Relaxed structures: Fm-3m TiN(100) on Cmcm CaPtO3(011)

4 cells of TiN(100) on 1 of CaPtO3(011), with [011] along [100]; the film is strained by +5.0% and +2.7% in the plane and −1.4% along its normal. The learned potential PET-MAD placed the film on the substrate, for up to three pairs of terminations. DFT then relaxed up to 6 Å on each side of the interface, with the rest of the substrate held and the rest of the film rigid, and the same atoms of each slab alone.

The interface (16 Ca, 24 N, 48 O, 16 Pt and 24 Ti atoms), relaxed in r2SCAN+rVV10:
128
Lattice="3.142 0 0 0 12.2933 0 0 0 50.4" pbc="T T F"
O 3.141 4.692 7.699
O 1.572 2.18 7.758
O 3.14 7.942 8.153
Ca 1.569 5.943 8.587
Pt 1.567 9.107 8.64
Pt 0.001 3.032 8.692
Ca 1.567 0.005 8.824
O 3.138 10.443 8.919
O 3.137 1.266 9.714
O 1.572 3.839 9.76
O 0.001 6.235 10.597
O 1.572 8.82 10.626
O 1.572 11.92 11.188
Ca 3.141 3.97 11.604
Pt 1.572 7.051 11.609
Pt 3.142 0.864 11.661
Ca 0.001 10.123 11.689
O 1.57 2.077 12.132
O 1.568 5.314 12.62
O 0.001 7.874 12.65
O 0 0.469 13.606
O 1.571 10.197 13.551
O 0 3.634 14.108
Ca 1.571 1.796 14.597
Pt 1.571 4.86 14.59
Ca 1.571 7.924 14.583
Pt 0 11.007 14.59
O 0 6.086 15.072
O 0 9.251 15.574
O 1.571 11.817 15.629
O 0 1.849 16.498
O 1.571 4.415 16.553
O 1.571 7.579 17.055
Pt 1.571 2.659 17.537
Ca 0 5.742 17.544
Pt 0 8.806 17.537
Ca 0 11.869 17.53
O 1.571 10.032 18.019
O 1.571 0.903 18.521
O 0 3.469 18.576
O 1.571 5.794 19.445
O 0 8.36 19.5
O 0 11.525 20.002
Pt 1.571 0.458 20.484
Ca 1.571 3.521 20.477
Pt 0 6.604 20.484
Ca 1.571 9.687 20.491
O 0 1.684 20.966
O 0 4.848 21.468
O 1.571 7.414 21.523
O 1.571 0.012 22.447
O 0 9.739 22.392
O 1.571 3.177 22.949
Ca 0 1.339 23.438
Pt 0 4.403 23.431
Ca 0 7.467 23.424
Pt 1.571 10.549 23.431
O 1.571 5.629 23.913
O 1.571 8.793 24.415
O 0 11.36 24.47
O 1.585 1.365 25.292
O 3.137 3.945 25.374
O 3.129 7.123 25.887
Pt 0.016 2.142 26.331
Ca 1.562 5.221 26.336
Pt 1.555 8.332 26.371
Ca 1.595 11.544 26.404
O 3.129 9.563 26.927
O 0.026 0.482 27.429
O 1.59 2.902 27.406
O 3.07 5.161 28.261
O 1.549 7.745 28.315
Ca 0.095 2.75 29.201
Pt 1.495 5.959 29.274
Ca 0.031 9.008 29.282
O 1.661 10.609 30.047
Pt 0.067 11.979 29.965
O 1.684 1.03 30.175
O 1.691 4.179 30.283
O 2.98 6.86 30.269
Ti 2.117 1.054 32.246
Ti 1.881 4.05 32.168
Ti 2.479 7.137 32.24
N 0.602 8.759 32.201
N 0.447 2.553 32.251
Ti 1.978 10.292 32.301
N 0.638 5.627 32.391
N 0.619 11.769 32.44
N 2.093 1.038 34.324
N 2.103 4.094 34.334
N 2.195 7.174 34.313
Ti 0.62 8.685 34.329
N 2.125 10.248 34.332
Ti 0.49 2.566 34.368
Ti 0.598 5.634 34.369
Ti 0.512 11.82 34.391
Ti 2.124 1.059 36.433
Ti 2.091 4.081 36.434
Ti 2.187 7.2 36.413
N 0.566 8.714 36.438
Ti 2.101 10.219 36.422
N 0.536 2.574 36.453
N 0.569 5.634 36.455
N 0.55 11.784 36.462
N 2.131 1.028 38.508
Ti 0.555 2.565 38.528
N 2.131 4.102 38.508
Ti 0.555 5.639 38.528
N 2.131 7.175 38.508
Ti 0.555 8.712 38.528
N 2.131 10.248 38.508
Ti 0.555 11.785 38.528
Ti 2.129 1.027 40.588
N 0.56 2.564 40.608
Ti 2.129 4.101 40.588
N 0.56 5.638 40.608
Ti 2.129 7.174 40.588
N 0.56 8.711 40.608
Ti 2.129 10.247 40.588
N 0.56 11.784 40.608
Ti 0.56 2.563 42.553
Ti 0.56 5.637 42.553
Ti 0.56 8.71 42.553
Ti 0.56 11.783 42.553
N 2.133 1.029 42.701
N 2.133 4.102 42.701
N 2.133 7.175 42.701
N 2.133 10.249 42.701

The slab of Cmcm CaPtO3(011) alone (16 Ca, 48 O and 16 Pt atoms), relaxed in r2SCAN+rVV10:
80
Lattice="3.142 0 0 0 12.2933 0 0 0 35.84" pbc="T T F"
O 3.141 4.692 6.61
O 1.572 2.18 6.669
O 3.14 7.942 7.064
Ca 1.569 5.943 7.498
Pt 0.001 3.032 7.603
Pt 1.567 9.107 7.551
Ca 1.567 0.005 7.736
O 3.138 10.443 7.83
O 3.137 1.266 8.625
O 1.572 3.839 8.671
O 0.001 6.235 9.508
O 1.572 8.82 9.537
O 1.572 11.92 10.099
Ca 3.141 3.97 10.515
Pt 1.572 7.051 10.52
Pt 3.142 0.864 10.572
Ca 0.001 10.123 10.6
O 1.57 2.077 11.043
O 1.568 5.314 11.531
O 0.001 7.874 11.561
O 0 0.469 12.517
O 1.571 10.197 12.462
O 0 3.634 13.019
Ca 1.571 1.796 13.508
Pt 1.571 4.86 13.501
Ca 1.571 7.924 13.494
Pt 0 11.007 13.501
O 0 6.086 13.983
O 0 9.251 14.485
O 1.571 11.817 14.54
O 0 1.849 15.409
O 1.571 4.415 15.464
O 1.571 7.579 15.966
Pt 1.571 2.659 16.448
Pt 0 8.806 16.448
Ca 0 11.869 16.441
Ca 0 5.742 16.455
O 1.571 10.032 16.93
O 1.571 0.903 17.432
O 0 3.469 17.487
O 1.571 5.794 18.356
O 0 8.36 18.411
O 0 11.525 18.913
Pt 1.571 0.458 19.395
Ca 1.571 3.521 19.388
Pt 0 6.604 19.395
Ca 1.571 9.687 19.402
O 0 1.684 19.877
O 0 4.848 20.379
O 1.571 7.414 20.434
O 0 9.739 21.303
O 1.571 0.012 21.358
O 1.571 3.177 21.86
Ca 0 1.339 22.349
Pt 0 4.403 22.342
Ca 0 7.467 22.335
Pt 1.571 10.549 22.342
O 1.571 5.629 22.824
O 1.571 8.793 23.326
O 0 11.36 23.381
O 1.571 1.4 24.251
O 0 3.952 24.308
O 0 7.167 24.812
Pt 0 2.2 25.305
Ca 1.571 5.283 25.342
Pt 1.571 8.39 25.277
Ca 1.571 11.426 25.267
O 0 9.624 25.748
O 3.142 0.437 26.25
O 1.571 2.973 26.347
O 0 5.385 27.169
O 1.571 7.987 27.225
O 1.572 11.091 27.98
Ca 0 9.243 28.124
Pt 1.571 6.19 28.228
Pt 0.001 0.122 28.291
Ca 0 3.271 28.379
O 1.572 1.265 28.812
O 1.571 4.522 29.21
O 0 7.025 29.158

The strained slab of Fm-3m TiN(100) alone (24 N and 24 Ti atoms), relaxed in r2SCAN+rVV10:
48
Lattice="3.142 0 0 0 12.2933 0 0 0 24" pbc="T T F"
N 0.568 2.58 6.772
N 0.568 5.653 6.772
N 0.568 8.726 6.772
N 0.568 11.8 6.772
Ti 2.138 1.042 6.916
Ti 2.138 4.116 6.916
Ti 2.138 7.189 6.916
Ti 2.138 10.262 6.916
N 2.139 1.043 8.864
Ti 0.567 2.58 8.89
N 2.139 4.116 8.864
Ti 0.567 5.653 8.89
N 2.139 7.19 8.864
Ti 0.567 8.726 8.89
N 2.139 10.263 8.864
Ti 0.567 11.8 8.89
Ti 2.139 1.043 10.949
Ti 2.139 4.117 10.949
Ti 2.139 7.19 10.949
Ti 2.139 10.263 10.949
N 0.568 2.58 10.979
N 0.568 5.653 10.98
N 0.568 8.726 10.98
N 0.568 11.8 10.98
N 2.141 1.043 13.03
Ti 0.566 2.58 13.05
N 2.141 4.117 13.03
Ti 0.566 5.654 13.05
N 2.141 7.19 13.03
Ti 0.566 8.727 13.05
N 2.141 10.263 13.03
Ti 0.566 11.8 13.05
Ti 2.139 1.042 15.11
N 0.57 2.58 15.13
Ti 2.139 4.116 15.11
N 0.57 5.653 15.13
Ti 2.139 7.189 15.11
N 0.57 8.726 15.13
Ti 2.139 10.262 15.11
N 0.57 11.8 15.13
Ti 0.57 2.578 17.075
Ti 0.57 5.652 17.075
Ti 0.57 8.725 17.075
Ti 0.57 11.798 17.075
N 2.144 1.044 17.224
N 2.144 4.117 17.224
N 2.144 7.19 17.224
N 2.144 10.264 17.224
